Relaxed point defects in Zn2SnSiP4 (I-4)

Each is one defect in a periodic cell, named by the atoms that it adds and removes. Nearby atoms may have rearranged, and its site needn't be the most stable one. Unless it was free, the lattice is the bulk crystal's, which may come from another functional.

Cr in place of one Si atom (CrP24Si5Sn6Zn12, charge +2), relaxed in r2SCAN:
48
Lattice="2.756 -8.2679 -5.4499 2.756 8.2679 -5.4499 8.2679 -2.756 5.4499" pbc="T T T"
Zn 5.505 -2.706 -8.205
Zn 5.507 2.751 -8.183
P 7.036 -4.163 -6.969
P 4.003 -1.399 -6.903
P 9.522 -1.383 -6.933
P 6.994 1.403 -6.896
P 4.021 4.104 -6.896
Zn 8.29 -2.721 -5.452
Sn 5.519 -0.02 -5.465
Sn 5.489 -5.52 -5.446
Zn 2.755 -2.765 -5.446
Zn 13.768 -2.751 -5.443
P 6.903 -6.993 -4.002
P 4.117 -4.018 -4.002
P 9.63 -4.031 -4.005
P 6.892 -1.508 -3.994
P 12.403 -1.493 -4
P 9.636 1.482 -3.989
P 4.136 7.019 -3.999
P 4.168 1.497 -3.9
P 6.83 4.005 -3.939
Si 5.508 -8.242 -2.726
Zn 8.259 -5.515 -2.719
Si 5.507 -2.769 -2.729
Si 11.029 -2.763 -2.742
Zn 8.313 -0.056 -2.747
Zn 2.689 -0.043 -2.711
Cr 5.534 2.741 -2.705
Si 11.029 2.742 -2.721
P 9.761 -6.872 -1.453
P 4.262 -1.358 -1.473
P 1.252 1.366 -1.466
P 6.791 1.367 -1.494
P 9.773 4.147 -1.473
P 6.752 -4.146 -1.447
P 9.785 -1.396 -1.437
Sn 8.265 -8.272 -0.018
Zn 5.536 -5.527 0.004
Sn 8.266 -2.774 -0.01
Sn 2.745 -2.724 -0.031
Zn 5.504 -0.011 0.014
Zn 11.014 0.004 0.005
Sn 8.299 2.764 0
P 9.642 -4.274 1.437
P 6.9 -1.253 1.423
P 9.676 1.252 1.481
Zn 5.552 -2.722 2.727
Si 8.26 0.008 2.734

Cr in place of one Si atom (CrP24Si5Sn6Zn12, atomic moments summing to 1.9 μB), relaxed in r2SCAN:
48
Lattice="2.756 -8.2679 -5.4499 2.756 8.2679 -5.4499 8.2679 -2.756 5.4499" pbc="T T T"
Zn 5.509 -0.006 -10.891
Zn 5.51 -2.744 -8.184
Zn 5.51 2.752 -8.176
P 6.984 -4.097 -6.889
P 4.01 -1.398 -6.908
P 9.522 -1.39 -6.908
P 7.011 1.386 -6.904
P 4.017 4.119 -6.903
Sn 5.499 -5.499 -5.455
Sn 5.502 -0.002 -5.461
Zn 2.752 -2.759 -5.442
Zn 8.264 -2.749 -5.438
P 6.893 -7.002 -4.008
P 4.118 -4.016 -3.992
P 9.658 -4.024 -4.012
P 6.884 -1.496 -3.998
P 12.405 -1.496 -3.999
P 4.128 1.484 -3.99
P 9.637 1.486 -4.002
P 6.909 4.029 -4.01
P 4.135 7.003 -4.004
Si 5.513 -8.264 -2.729
Zn 8.279 -5.513 -2.749
Si 5.508 -2.756 -2.723
Si 11.028 -2.764 -2.733
Zn 2.733 -0.003 -2.728
Zn 8.276 -0.025 -2.734
Si 11.023 2.747 -2.724
Cr 5.527 2.759 -2.7
P 9.766 -6.878 -1.457
P 6.778 -4.149 -1.472
P 4.252 -1.363 -1.462
P 9.771 -1.379 -1.454
P 1.25 1.366 -1.451
P 9.77 4.137 -1.458
P 6.798 1.331 -1.434
Sn 8.267 -8.271 -0.012
Zn 5.527 -5.505 -0.009
Sn 2.766 -2.755 -0.01
Sn 8.262 -2.763 -0.011
Zn 5.512 -0.016 0.015
Zn 11.02 -0.005 0.001
Sn 8.287 2.734 -0.01
P 9.643 -4.256 1.45
P 6.891 -1.268 1.453
P 9.666 1.25 1.465
Zn 5.519 -2.756 2.724
Si 8.271 0.002 2.732

Cr in place of one Si atom (CrP24Si5Sn6Zn12, charge -2, atomic moments summing to 3.1 μB), loosely relaxed in r2SCAN:
48
Lattice="2.756 -8.2679 -5.4499 2.756 8.2679 -5.4499 8.2679 -2.756 5.4499" pbc="T T T"
Si 8.259 0.001 -8.166
Zn 5.502 2.757 -8.159
Zn 5.569 -2.794 -8.137
P 4.007 -1.428 -6.945
P 9.526 -1.39 -6.901
P 7.002 1.375 -6.891
P 4.004 4.134 -6.898
P 7.035 -4.086 -6.816
Sn 5.441 -0.004 -5.47
Sn 11.012 0.002 -5.454
Sn 5.536 -5.469 -5.447
Zn 2.756 -2.762 -5.439
Zn 8.243 -2.718 -5.403
Zn 2.763 8.255 -5.442
P 4.048 1.425 -4.076
P 6.963 4.099 -4.057
P 6.887 -7.022 -3.992
P 4.115 -4.014 -3.968
P 9.667 -4.017 -4.027
P 6.865 -1.457 -3.996
P 12.402 -1.498 -3.995
P 9.613 1.494 -4.008
P 4.144 6.989 -4
Zn 8.294 -5.515 -2.772
Zn 2.742 -0.013 -2.8
Cr 5.507 2.746 -2.757
Si 11.019 -2.777 -2.734
Si 5.501 -2.723 -2.723
Zn 8.198 0.036 -2.701
Si 10.998 2.742 -2.72
P 9.776 -6.891 -1.459
P 6.795 -4.137 -1.508
P 9.733 -1.378 -1.508
P 4.257 -1.318 -1.474
P 6.767 1.341 -1.36
P 1.288 1.355 -1.436
P 9.756 4.124 -1.438
Zn 5.516 -5.454 -0.028
Sn 2.814 -2.75 -0.022
Sn 8.259 -2.754 -0.016
Zn 11.009 -0.05 -0.037
Sn 8.284 2.685 0.012
Zn 5.557 -0.029 0.052
P 9.611 -4.279 1.442
P 6.931 -1.278 1.501
P 9.709 1.236 1.477
Zn 5.519 -2.762 2.707
Si 8.319 -0.009 2.744

Cr in place of one Si atom (CrP24Si5Sn6Zn12, charge -4, atomic moments summing to 3.2 μB), relaxed in r2SCAN:
48
Lattice="2.756 -8.2679 -5.4499 2.756 8.2679 -5.4499 8.2679 -2.756 5.4499" pbc="T T T"
Si 8.263 0.013 -8.159
Zn 5.559 -2.78 -8.125
Zn 5.488 2.75 -8.132
P 7.012 -4.063 -6.852
P 4.003 -1.435 -6.943
P 9.523 -1.371 -6.88
P 7.006 1.374 -6.882
P 3.997 4.148 -6.885
Sn 5.534 -5.433 -5.475
Zn 2.752 -2.759 -5.442
Zn 8.222 -2.721 -5.416
Sn 5.417 0.009 -5.447
P 9.674 -4.027 -4.051
P 4.036 1.465 -4.072
P 6.874 -7.017 -4.012
P 6.841 -1.47 -3.993
P 12.419 -1.523 -3.987
P 9.569 1.502 -3.96
P 6.982 4.067 -4.046
P 4.138 7.006 -3.988
P 4.083 -4.018 -3.949
Zn 8.298 -5.515 -2.794
Si 11.038 -2.798 -2.752
Zn 2.744 -0.002 -2.822
Si 5.481 -2.723 -2.72
Zn 8.204 -0.015 -2.688
Cr 5.539 2.726 -2.735
Si 10.986 2.747 -2.711
Zn 8.26 5.501 -2.728
P 9.765 -1.402 -1.562
P 9.806 -6.871 -1.513
P 6.795 -4.138 -1.522
P 4.26 -1.303 -1.489
P 6.822 1.283 -1.369
P 1.281 1.356 -1.446
P 9.755 4.124 -1.431
Zn 10.997 -0.063 -0.064
Sn 8.277 -8.218 0.023
Zn 5.526 -5.447 -0.025
Sn 2.837 -2.747 0.012
Sn 8.265 -2.73 -0.015
Zn 0.01 -0.007 0.003
Sn 8.292 2.643 0.011
Zn 5.565 -0.017 0.05
P 9.599 -4.298 1.442
P 6.905 -1.272 1.536
P 9.741 1.22 1.482
Si 8.323 0.004 2.73

Cr in place of one Si atom (CrP24Si5Sn6Zn12, charge -3, atomic moments summing to 3.6 μB), relaxed in r2SCAN:
48
Lattice="2.756 -8.2679 -5.4499 2.756 8.2679 -5.4499 8.2679 -2.756 5.4499" pbc="T T T"
Si 8.257 0.009 -8.165
Zn 5.554 -2.773 -8.122
Zn 5.492 2.76 -8.131
P 3.998 -1.421 -6.95
P 9.518 -1.392 -6.901
P 7.001 1.372 -6.88
P 3.992 4.147 -6.881
P 6.991 -4.055 -6.839
Sn 5.537 -5.432 -5.463
Sn 11.009 0 -5.457
Zn 2.755 -2.761 -5.444
Zn 8.21 -2.727 -5.415
Sn 5.413 0.016 -5.445
Zn 2.766 8.258 -5.44
P 9.67 -4.026 -4.056
P 4.045 1.478 -4.068
P 6.986 4.072 -4.056
P 6.878 -7.017 -4.009
P 4.094 -4.012 -3.951
P 6.85 -1.453 -3.994
P 12.401 -1.497 -3.991
P 9.62 1.488 -4.005
P 4.146 6.994 -3.997
Zn 8.296 -5.517 -2.788
Zn 2.757 0.009 -2.812
Si 11.014 -2.791 -2.741
Si 5.494 -2.718 -2.724
Zn 8.228 -0.003 -2.697
Cr 5.536 2.749 -2.728
Si 11 2.748 -2.716
P 9.776 -6.898 -1.467
P 6.803 -4.133 -1.519
P 9.743 -1.401 -1.518
P 4.257 -1.313 -1.478
P 6.827 1.284 -1.388
P 1.291 1.36 -1.43
P 9.754 4.118 -1.427
Zn 5.528 -5.452 -0.029
Sn 2.834 -2.759 0.003
Sn 8.258 -2.751 -0.015
Zn 10.988 -0.057 -0.04
Zn 5.57 -0.018 0.038
Sn 8.281 2.643 0
P 9.613 -4.275 1.442
P 6.923 -1.279 1.51
P 9.722 1.237 1.497
Zn 5.516 -2.776 2.707
Si 8.327 -0.014 2.739

Cr in place of one Si atom (CrP24Si5Sn6Zn12, charge -1, atomic moments summing to 2.5 μB), relaxed in r2SCAN:
48
Lattice="2.756 -8.2679 -5.4499 2.756 8.2679 -5.4499 8.2679 -2.756 5.4499" pbc="T T T"
Zn 5.516 0.001 -10.885
Zn 5.553 -2.755 -8.164
Zn 5.51 2.753 -8.162
P 7.036 -4.108 -6.905
P 4.014 -1.414 -6.925
P 9.536 -1.375 -6.899
P 6.997 1.387 -6.87
P 4.017 4.114 -6.872
Sn 5.531 -5.482 -5.485
Zn 2.756 -2.763 -5.443
Zn 8.257 -2.753 -5.447
Sn 5.464 -0.018 -5.441
P 6.889 -7.001 -4.006
P 4.123 -4.028 -3.994
P 9.663 -4.019 -4.022
P 6.879 -1.505 -4
P 12.402 -1.492 -3.994
P 4.014 1.37 -3.991
P 9.627 1.479 -3.986
P 6.999 4.134 -3.965
P 4.146 7.023 -3.992
Zn 8.283 -5.508 -2.761
Cr 5.508 2.743 -2.847
Si 5.515 -8.246 -2.707
Si 5.503 -2.759 -2.723
Si 11.026 -2.772 -2.733
Zn 2.681 -0.084 -2.746
Zn 8.236 -0.013 -2.719
Si 11.005 2.728 -2.697
P 9.774 -6.877 -1.465
P 6.774 -4.157 -1.475
P 4.247 -1.367 -1.464
P 9.755 -1.386 -1.472
P 1.26 1.363 -1.453
P 6.763 1.358 -1.456
P 9.771 4.143 -1.442
Sn 8.269 -8.255 -0.003
Zn 5.508 -5.478 0.027
Sn 2.794 -2.754 0.022
Sn 8.258 -2.767 -0.012
Zn 5.524 0.001 -0.003
Zn 11.008 -0.038 0.015
Sn 8.267 2.717 -0.028
P 9.599 -4.305 1.443
P 6.931 -1.226 1.443
P 9.685 1.276 1.462
Zn 5.584 -2.683 2.722
Si 8.305 0.016 2.725

Cr in place of one Si atom (CrP24Si5Sn6Zn12, charge +1, atomic moments summing to 1.2 μB), loosely relaxed in r2SCAN:
48
Lattice="2.756 -8.2679 -5.4499 2.756 8.2679 -5.4499 8.2679 -2.756 5.4499" pbc="T T T"
Zn 5.505 -0.003 -10.886
Zn 5.514 -2.703 -8.194
Zn 5.505 2.751 -8.174
P 6.989 -4.138 -6.91
P 4.005 -1.393 -6.906
P 9.527 -1.386 -6.919
P 7.009 1.39 -6.899
P 4.014 4.111 -6.897
Sn 5.504 0.004 -5.453
Sn 5.491 -5.511 -5.447
Zn 8.28 -2.731 -5.447
P 6.901 -7.001 -4.003
P 4.11 -4.022 -3.993
P 9.649 -4.035 -4.02
P 6.881 -1.511 -4.005
P 12.406 -1.495 -3.997
P 4.146 1.495 -3.954
P 9.638 1.479 -3.987
P 6.894 4.016 -4.008
P 4.148 7.011 -4.01
Si 5.514 -8.256 -2.729
Zn 8.274 -5.511 -2.742
Si 5.5 -2.761 -2.728
Si 11.022 -2.761 -2.742
Zn 2.707 -0.017 -2.73
Zn 8.284 -0.047 -2.741
Cr 5.54 2.767 -2.701
Si 11.019 2.752 -2.716
P 9.765 -6.873 -1.456
P 6.769 -4.148 -1.469
P 4.254 -1.352 -1.473
P 6.8 1.339 -1.452
P 1.249 1.358 -1.455
P 9.764 4.144 -1.457
P 9.776 -1.387 -1.446
Sn 8.265 -8.267 -0.015
Zn 5.542 -5.517 -0.01
Zn 11.019 -5.513 0.006
Sn 8.259 -2.766 -0.012
Sn 2.769 -2.747 -0.022
Zn 5.511 -0.015 0.016
Zn 11.012 0.001 0.006
Sn 8.292 2.725 -0.008
P 9.637 -4.264 1.445
P 6.895 -1.262 1.444
P 9.677 1.254 1.489
Zn 5.534 -2.745 2.725
Si 8.267 0.003 2.739
